Relaxed structures: amorphous Zr39Hf27Si18Sr16 oxynitride with 32% N

A learned potential made each cell by melting and quenching, and DFT then relaxed it at 0 K.

A cell of the glass, with its volume free (Hf11N20O42Si7Sr6Zr15), relaxed in r2SCAN+rVV10:
101
Lattice="11.2536 0 0 0 11.2536 0 0 0 11.2536" pbc="T T T"
Zr 4.411 0.69 0.048
Si 5.524 6.874 0.085
N 0.709 11.075 0.09
Zr 8.791 5.76 0.322
Zr 11.037 8.972 0.318
Sr 7.478 9.562 0.271
Hf 3.782 3.839 0.432
N 8.194 1.451 0.534
Zr 0.953 5.926 0.571
Hf 10.22 0.807 0.724
Si 6.935 2.673 0.815
Zr 3.109 8.66 0.784
O 5.04 5.506 0.852
N 3.037 1.849 1.021
N 10.418 7.175 1.159
O 5.899 11.063 1.187
O 5.143 8.04 1.264
O 2.671 6.751 1.429
O 9.619 10.181 1.509
O 3.553 10.528 1.554
O 1.346 9.321 1.843
Hf 1.826 0.453 1.926
N 0.04 1.459 2.226
N 0.514 4.878 2.276
N 6.522 3.149 2.369
O 8.847 5.288 2.372
Zr 4.377 6.43 2.755
N 3.512 4.446 2.879
Zr 5.232 10.311 2.938
Hf 10.501 6.382 3.176
Zr 11.029 3.219 3.252
Zr 4.813 2.85 3.38
N 6.239 6.141 3.438
N 7.081 9.352 3.355
O 3.779 8.637 3.451
Zr 9.139 9.883 3.478
N 4.571 0.874 3.85
Zr 7.684 4.26 3.767
O 1.141 7.021 3.788
Hf 1.558 8.975 3.844
N 9.136 2.839 4.025
O 9.303 7.819 4.084
O 2.191 11.061 4.067
Hf 1.964 5.103 4.24
O 11.03 9.713 4.205
O 1.394 3.051 4.416
Hf 7.307 7.525 4.381
O 8.761 0.158 4.672
O 10.93 5.099 4.726
O 3.736 6.355 4.847
O 5.822 3.594 4.928
Si 3.461 0.354 5.056
Si 9.205 1.641 5.171
N 7.709 5.587 5.548
Zr 5.666 5.455 5.638
O 4.432 10.356 5.615
Zr 3.977 8.375 5.718
O 2.023 8.748 5.791
O 10.731 1.506 5.869
O 5.977 7.733 5.869
O 2.248 4.596 6.219
N 2.806 1.219 6.39
O 8.342 1.944 6.518
Hf 1.174 2.775 6.5
Sr 0.274 10.418 6.478
Sr 9.915 5.867 6.811
Sr 6.638 0.424 7.269
O 5.093 5.448 7.555
O 5.033 2.235 7.698
N 10.844 3.584 7.726
O 4.089 8.3 7.701
O 8.965 8.131 7.769
O 9.426 10.848 7.844
Si 3.488 1.82 7.888
Hf 9.847 1.71 7.975
Hf 3.203 4.891 8.115
O 0.552 0.974 8.203
N 2.307 3.025 8.334
Sr 6.376 7.631 8.354
O 1.268 9.495 8.517
Si 8.88 9.507 8.623
O 1.919 6.261 8.66
O 8.061 2.052 9.025
Zr 2.653 8.112 9.032
O 7.292 9.83 8.983
Sr 6.265 3.785 9.064
O 3.514 0.795 9.225
Zr 1.631 11.159 9.527
Hf 0.415 3.646 9.593
O 4.128 4.455 9.829
O 9.669 9.369 10.091
N 10.363 2.189 10.235
O 4.376 7.373 10.248
O 3.214 9.792 10.327
Si 8.695 2.471 10.487
O 10.589 5.189 10.461
O 1.394 7.913 10.838
N 7.162 6.896 10.885
O 1.843 4.261 11.022
N 7.938 3.888 11.094
N 5.465 2.449 11.191

A cell of the glass, with its volume free (Hf10N20O42Si7Sr6Zr16), relaxed in r2SCAN+rVV10:
101
Lattice="11.0799 0 0 0 11.0799 0 0 0 11.0799" pbc="T T T"
Sr 1.221 1.277 0.119
Si 2.798 6.951 0.101
Zr 10.612 7.095 0.104
N 3.536 2.007 0.281
O 8.097 2.822 0.429
Hf 3.517 4.131 0.426
Zr 10.029 3.896 0.557
O 6.324 7.877 0.72
Si 5.022 1.583 0.931
O 7.45 5.226 0.948
O 1.496 7.712 0.914
Zr 8.074 9.003 0.915
O 4.328 9.506 0.973
O 5.514 3.267 1.142
O 10.027 8.855 1.268
Si 7.077 3.726 1.375
N 3.772 6.454 1.389
N 7.976 11.055 1.433
N 10.446 5.643 1.503
Zr 2.395 9.503 1.499
O 10.78 2.519 1.872
O 2.275 3.782 1.994
Hf 4.975 7.852 2.259
Sr 10.215 0.116 2.394
O 1.887 0.186 2.39
N 5.361 0.931 2.522
Si 6.835 11.062 2.647
O 7.401 3.407 2.941
Sr 1.569 6.058 2.865
O 6.556 9.394 2.853
Hf 1.126 2.834 3.369
O 6.013 6.489 3.372
N 3.506 9.11 3.438
Sr 8.521 5.772 3.552
Zr 3.495 0.197 3.821
N 7.592 0.376 4.144
O 8.814 8.09 4.283
Zr 6.288 2.29 4.357
O 0.931 7.861 4.469
O 2.279 1.712 4.638
N 1.142 4.375 4.572
O 10.426 2.27 4.746
O 5.234 4.158 4.65
Si 5.37 5.812 4.713
O 10.536 10.578 4.667
Zr 7.31 9.357 4.892
O 3.869 6.517 4.971
O 4.971 0.897 5.159
Zr 2.712 8.305 5.278
Zr 10.365 8.687 5.404
Zr 9.145 0.837 5.62
O 2.76 10.437 5.638
O 7.605 2.467 5.829
O 9.442 5.382 5.754
Hf 10.775 3.909 5.912
O 6.387 6.249 5.89
Sr 3.205 3.898 6.114
N 5.816 9.14 6.153
O 8.633 10.006 6.278
Hf 1.561 1.111 6.697
Zr 4.5 10.562 6.802
O 1.152 8.706 6.939
O 10.575 0.635 7.115
O 3.483 1.445 7.241
O 3.571 8.517 7.238
N 1.054 2.985 7.338
Zr 5.346 7.346 7.344
N 9.879 7.683 7.277
O 0.959 5.982 7.565
O 4.278 5.548 7.71
Zr 7.458 3.178 7.793
N 9.573 3.677 7.753
Si 0.383 7.501 7.803
Hf 9.221 5.722 7.873
N 5.483 3.085 8.439
O 1.534 0.224 8.534
N 8.174 1.449 8.561
N 7.406 5.303 8.595
Sr 9.299 9.706 8.634
Hf 10.265 1.936 8.679
Si 4.576 4.457 8.877
Zr 2.279 9.471 8.928
N 4.248 10.527 8.853
Hf 1.168 4.425 8.995
N 6.065 7.904 9.088
Zr 4.207 1.653 9.268
O 0.597 8.103 9.333
N 3.108 3.665 9.383
O 10.39 5.653 9.66
O 3.371 7.994 10.078
N 0.116 3.154 10.151
Hf 6.863 6.366 10.238
Zr 5.395 9.518 10.238
O 7.521 9.929 10.218
O 9.952 0.607 10.334
O 5.062 5.185 10.289
Hf 7.873 0.905 10.575
O 2.043 5.614 10.622
O 8.649 7.493 10.572
N 5.775 0.837 10.692
O 1.869 10.136 10.815

A cell of the glass, with its volume free (Hf11N20O43Si7Sr7Zr15), relaxed in r2SCAN+rVV10:
103
Lattice="11.2683 0 0 0 11.2683 0 0 0 11.2683" pbc="T T T"
O 6.074 1.61 0.017
O 4.275 5.011 0.076
Zr 9.838 11.106 0.072
Hf 9.675 5.456 0.203
O 8.151 9.935 0.209
O 5.14 10.184 0.192
N 3.51 7.807 0.448
Si 5.037 8.545 0.363
O 10.105 7.517 0.544
Sr 1.988 0.429 0.571
Hf 2.396 4.149 0.606
O 0.196 4.827 0.942
N 0.031 9.942 0.907
Zr 8.175 8.052 0.964
O 8.251 3.919 1.113
O 9.124 1.425 1.168
O 1.094 7.474 1.208
Sr 6.207 5.383 1.507
N 6.137 8.045 1.587
Si 2.611 7.317 1.758
N 1.668 2.95 2.101
O 8.634 6.203 2.146
O 2.661 5.714 2.171
Sr 5.179 0.791 2.364
Zr 11.023 8.631 2.48
O 9.044 8.807 2.655
Zr 8.774 2.615 2.785
O 2.668 0.403 2.951
Zr 0.607 4.732 2.988
O 2.795 8.232 3.055
O 6.915 2.224 3.247
Zr 6.194 8.804 3.58
O 4.702 10.048 3.627
Si 8.667 5.577 3.65
N 9.878 4.352 3.75
O 0.367 6.693 3.789
Hf 2.357 2.267 3.871
O 7.159 4.824 3.869
O 0.623 9.787 3.889
O 4.332 2.567 4.007
Hf 2.688 9.977 4.166
O 9.538 1.733 4.345
O 7.46 10.308 4.289
O 1.766 4.185 4.487
Sr 3.08 6.38 4.743
N 5.492 7.312 4.669
Zr 6.095 2.933 5.034
N 8.713 6.68 4.964
O 0.902 1.725 5.278
Sr 10.393 11.077 5.266
Zr 6.663 6.099 5.595
Hf 10.654 6.457 5.568
O 3.057 0.177 5.749
Si 7.033 10.807 5.747
O 2.628 8.682 5.753
Zr 9.822 3.219 5.865
N 6.179 1.011 5.964
N 5.125 4.645 6.077
N 7.831 3.308 6.395
O 6.023 9.695 6.448
O 8.349 10.908 6.72
N 10.576 4.911 6.915
Hf 1.688 1.229 7.016
O 2.546 5.512 7.04
N 0.194 7.602 7.059
Hf 4.604 11.208 7.113
Si 4.084 5.029 7.323
N 9.906 1.791 7.38
O 7.16 7.077 7.363
N 0.75 10.706 7.5
Hf 1.865 8.84 7.552
Zr 7.755 1.564 7.657
Sr 9.076 8.736 7.778
O 3.946 9.427 7.988
O 3.449 1.302 8.077
Zr 5.681 8.278 8.123
N 1.219 2.937 8.231
Hf 0.749 5.762 8.239
O 4.644 6.312 8.259
O 3.932 3.81 8.458
Sr 8.145 5.16 8.491
N 5.868 0.627 8.66
O 7.099 9.342 9.001
Zr 10.663 2.413 9.091
O 1.954 7.397 9.145
Si 0.386 10.68 9.166
O 6.787 3.216 9.265
Si 2.441 3.434 9.271
Zr 4.934 2.215 9.566
O 10.394 9.621 9.571
O 10.689 6.354 9.719
N 8.477 0.932 9.786
O 1.621 9.775 9.765
N 1.967 4.953 9.933
N 0.105 0.777 10.11
O 9.467 3.804 10.086
Hf 3.624 6.446 10.09
O 5.344 7.812 10.145
Zr 6.757 10.903 10.225
N 3.046 2.512 10.605
Zr 0.428 8.189 10.654
Hf 7.897 2.55 10.89
O 7.917 6.361 10.887

A cell of the glass, with its volume free (Hf11N20O42Si7Sr6Zr15), relaxed in r2SCAN+rVV10:
101
Lattice="11.0423 0 0 0 11.0423 0 0 0 11.0423" pbc="T T T"
Si 10.397 2.669 0.078
O 7.147 0.524 0.17
Hf 7.795 9.231 0.262
Zr 4.167 3.539 0.383
N 2.862 5.398 0.643
Si 4.248 6.485 0.592
Zr 2.875 9.386 0.735
O 6.13 3.09 0.936
O 10.827 8.748 0.938
N 9.101 2.039 1.054
N 0.303 3.402 1.266
O 4.474 10.667 1.251
O 5.432 5.596 1.377
Si 8.012 0.83 1.539
N 4.064 7.866 1.517
O 7.107 8.101 1.835
O 8.728 10.419 1.786
Sr 0.062 10.961 1.903
O 8.606 4.758 1.963
O 3.164 3.104 2.139
Sr 9.436 7.121 2.134
Zr 1.719 4.478 2.221
Hf 6.71 4.284 2.568
O 2.039 9.727 2.651
O 7.101 1.154 2.773
Hf 9.821 3.281 2.825
O 0.494 6.198 2.883
Hf 5.561 7.576 2.907
Sr 4.723 1.228 3.197
O 10.221 1.4 3.791
O 5.424 3.405 3.827
O 6.189 5.885 3.93
O 8.123 3.364 3.987
Si 2.584 9.456 4.134
N 0.458 3.997 4.178
Sr 8.097 10.528 4.269
Si 0.093 5.7 4.395
O 3.555 8.129 4.354
O 9.347 8.402 4.372
O 6.197 8.738 4.421
O 3.494 10.689 4.68
O 9.494 5.645 4.78
O 3.055 5.144 4.883
O 6.088 0.324 5.171
O 1.431 9.449 5.283
Si 10.721 1.247 5.376
Hf 4.969 4.542 5.394
N 0.766 6.764 5.565
N 1.346 1.384 5.693
Zr 1.883 3.403 5.775
Zr 8.678 4.001 5.821
Sr 7.392 7.053 5.778
Zr 10.614 8.691 5.754
Zr 5.084 9.85 5.782
O 10.228 10.761 5.82
Hf 2.964 6.961 6.049
N 9.726 2.251 6.413
O 3.922 3.11 6.449
O 6.76 4.1 6.461
N 4.776 6.193 6.77
Sr 6.801 1.491 7.012
O 3.395 8.936 7.001
Hf 2.282 10.935 6.963
O 8.119 10.326 7.237
O 4.326 0.345 7.276
O 6.072 8.763 7.252
N 1.008 4.095 7.431
O 9.716 7.865 7.395
Zr 0.098 6.023 7.489
N 9.401 4.829 7.676
O 2.152 6.659 7.878
Hf 10.439 3.105 8.219
Zr 9.672 0.088 8.251
O 7.314 6.665 8.303
N 0.639 10.299 8.436
N 2.205 1.312 8.499
Zr 3.913 2.282 8.463
Hf 7.81 8.704 8.477
Zr 5.452 5.438 8.612
O 8.537 1.817 8.766
Zr 4.614 8.543 8.756
O 5.903 1.799 9.228
N 3.988 4.175 9.361
Hf 8.756 5.724 9.522
Si 1.181 0.509 9.574
N 0.002 6.281 9.587
O 7.055 4.502 9.712
N 9.156 9.921 9.729
Hf 2.09 6.149 9.829
O 3.707 9.937 9.849
N 10.98 1.687 9.851
N 4.499 6.81 9.926
N 6.305 9.352 9.853
Zr 10.789 8.476 10.094
O 9.54 3.785 10.195
Zr 7.51 2.628 10.3
N 8.688 7.56 10.446
O 1.942 8.019 10.437
Zr 5.184 0.141 10.531
O 3.827 1.755 10.626
O 1.525 10.902 11.037

A cell of the glass, with its volume free (Hf10N20O42Si7Sr6Zr16), relaxed in r2SCAN+rVV10:
101
Lattice="11.065 0 0 0 11.065 0 0 0 11.065" pbc="T T T"
Si 3.633 5.985 0.016
N 8.375 6.112 0.033
O 5.691 8.46 0.273
N 0.179 4.333 0.575
Zr 6.965 1.656 0.89
N 2.348 1.951 1.018
Zr 10.38 6.022 1.043
Hf 7.395 7.934 1.027
Si 9.798 10.345 1.108
Hf 2.015 3.967 1.273
Zr 4.662 9.858 1.336
O 8.894 0.595 1.495
O 7.285 3.742 1.634
O 3.179 5.793 1.615
O 0.257 10.536 1.677
N 5.035 1.144 1.86
O 0.669 7.38 1.884
N 9.102 8.972 1.952
Sr 10.126 2.613 2.162
Si 3.364 1.363 2.284
N 6.436 10.081 2.376
O 6.697 6.744 2.534
N 3.012 10.712 2.616
N 9.541 6.063 2.94
Hf 2.47 7.254 3.024
O 0.982 3.944 3.109
Si 5.831 0.466 3.206
O 7.222 1.385 3.223
Zr 7.853 5.098 3.245
N 4.256 8.281 3.305
Hf 10.403 7.993 3.468
N 3.186 2.416 3.59
Zr 8.189 10.259 3.586
Hf 1.123 10.757 3.569
O 0.486 1.625 3.973
Si 1.647 2.814 4.092
O 8.711 3.427 4.13
N 1.34 8.706 4.083
O 10.218 10.092 4.287
Zr 5.934 7.49 4.421
N 1.988 6.191 4.588
N 5.405 0.224 4.811
N 7.631 8.761 4.802
Zr 3.77 9.713 4.801
O 7.507 5.939 5.108
Zr 7.312 2.3 5.218
O 5.772 3.479 5.194
O 2.322 0.003 5.296
O 8.268 0.398 5.431
O 4.816 6.028 5.433
O 10.215 7.23 5.401
O 1.798 3.449 5.621
Sr 10.249 4.536 5.742
Zr 2.991 5.134 5.929
O 5.27 8.844 5.914
Zr 1.164 7.62 6.013
Sr 3.972 1.922 6.089
Zr 6.646 10.309 6.433
Zr 9.976 10.715 6.478
O 7.983 3.689 6.629
Hf 8.448 7.481 6.632
O 2.81 8.702 6.563
Zr 6.275 4.996 6.7
N 0.521 0.914 7.05
O 0.307 9.279 6.961
O 1.766 6.025 7.242
O 6.589 6.904 7.323
N 8.532 9.434 7.336
Hf 1.953 10.494 7.329
O 4.341 4.371 7.446
N 6.538 1.431 7.474
O 4.002 10.903 7.582
O 10.155 3.217 7.926
N 9.304 6.366 8.115
Si 10.787 1.719 8.288
N 9.302 0.831 8.38
Hf 8.076 2.606 8.379
Sr 4.659 8.131 8.422
O 6.273 9.905 8.48
O 6.615 4.293 8.793
O 3.609 2.027 8.931
Zr 5.316 0.586 9.058
Sr 0.552 4.831 9.143
Hf 8.309 10.238 9.264
O 1.722 10.465 9.324
Zr 4.474 3.807 9.403
O 0.662 2.049 9.584
Si 9.099 6.945 9.667
O 8.194 8.302 10.035
Zr 2.337 1.107 10.225
O 10.656 7.061 10.285
O 7.005 0.295 10.436
O 8.23 2.893 10.429
N 2.853 4.612 10.389
O 3.2 7.427 10.516
O 5.635 2.591 10.596
O 9.913 10.148 10.584
O 4.06 10.867 10.634
Hf 7.101 4.55 10.826
O 5.225 5.527 10.778
Sr 1.126 8.795 10.844

A cell of the glass, with its volume free (Hf11N20O43Si7Sr7Zr15), relaxed in r2SCAN+rVV10:
103
Lattice="11.2841 0 0 0 11.2841 0 0 0 11.2841" pbc="T T T"
O 1.751 5.69 0.118
N 7.036 1.558 0.348
O 10.061 1.638 0.434
Hf 5.76 6.994 0.404
Zr 11.061 6.152 0.552
Si 8.987 8.209 0.682
Hf 2.813 3.854 0.849
O 0.787 0.033 0.977
O 1.18 8.612 1.173
O 4.01 5.539 1.349
O 8.679 9.775 1.266
O 3.601 10.17 1.25
N 4.652 2.783 1.444
O 6.783 5.509 1.419
N 1.189 2.847 1.633
Hf 2.692 7.18 1.68
O 10.142 4.656 1.769
O 9.55 7.296 1.929
O 4.817 7.842 2.081
Zr 6.541 1.451 2.319
Zr 10.59 1.144 2.388
Hf 5.443 4.383 2.391
O 1.129 6.035 2.531
Zr 1.846 10.211 2.504
Si 7.997 10.335 2.743
N 6.331 10.654 2.73
N 8.697 0.616 2.837
Zr 0.41 4.215 3.039
Zr 4.677 9.553 3.218
Sr 8.377 5.557 3.298
N 6.76 3.191 3.435
N 2.439 8.359 3.468
O 0.251 10.961 3.551
O 3.236 11.056 3.676
O 8.432 9.307 3.929
O 10.743 2.477 3.983
Sr 10.84 7.896 3.996
O 4.737 4.928 4.203
O 2.05 3.995 4.439
O 10.747 5.116 4.729
Sr 1.992 1.48 5.111
N 4.815 8.728 5.128
Si 3.483 4.448 5.161
O 7.691 6.773 5.31
Sr 9.86 11.007 5.333
Hf 2.845 7.722 5.383
Zr 6.198 3.518 5.484
O 8.177 4.237 5.466
Zr 9.937 3.364 5.779
N 4.119 3.08 5.909
N 2.992 5.806 6.019
O 0.881 7.352 6.004
Zr 7.747 8.698 5.962
O 9.705 8.71 6.094
O 6.505 1.755 6.314
Hf 0.95 5.362 6.261
O 7.784 10.649 6.541
O 0.513 2.959 6.632
Si 4.625 9.381 6.647
O 9.391 1.652 6.74
O 4.092 10.927 6.783
O 0.575 11.178 6.925
Hf 8.064 5.697 6.98
O 3.163 8.748 7.209
Zr 4.551 1.554 7.289
N 9.961 4.839 7.439
N 6.394 4.727 7.461
O 5.89 9.008 7.548
Hf 7.571 0.796 7.877
N 2.555 1.53 7.886
O 8.077 7.559 7.908
Zr 11.059 1.457 8.06
Sr 10.553 7.825 8.173
Zr 2.221 10.677 8.167
N 1.171 5.258 8.293
Hf 2.303 3.408 8.698
O 4.025 4.478 8.8
N 5.774 1.352 8.875
Si 10.945 4.638 8.889
Si 5.594 5.031 8.945
Sr 2.952 6.885 9.018
O 1.166 8.979 9.061
O 9.053 1.414 9.196
N 0.217 3.015 9.402
Zr 6.857 8.503 9.354
O 7.539 10.519 9.363
O 0.859 0.322 9.598
N 5.549 6.622 9.61
O 3.312 10.35 9.898
O 6.209 4.025 10.154
N 10.231 5.386 10.207
O 10.012 10.336 10.263
Zr 5.34 2.273 10.644
N 2.777 2.654 10.558
Hf 8.58 0.274 10.816
Zr 0.476 9.723 10.782
O 5.528 9.172 10.867
Hf 0.833 1.814 11.046
O 10.371 8.058 11.021
N 7.645 7.704 11.143
Si 3.964 9.492 11.093
Sr 8.538 3.818 11.201
O 3.394 7.939 11.15
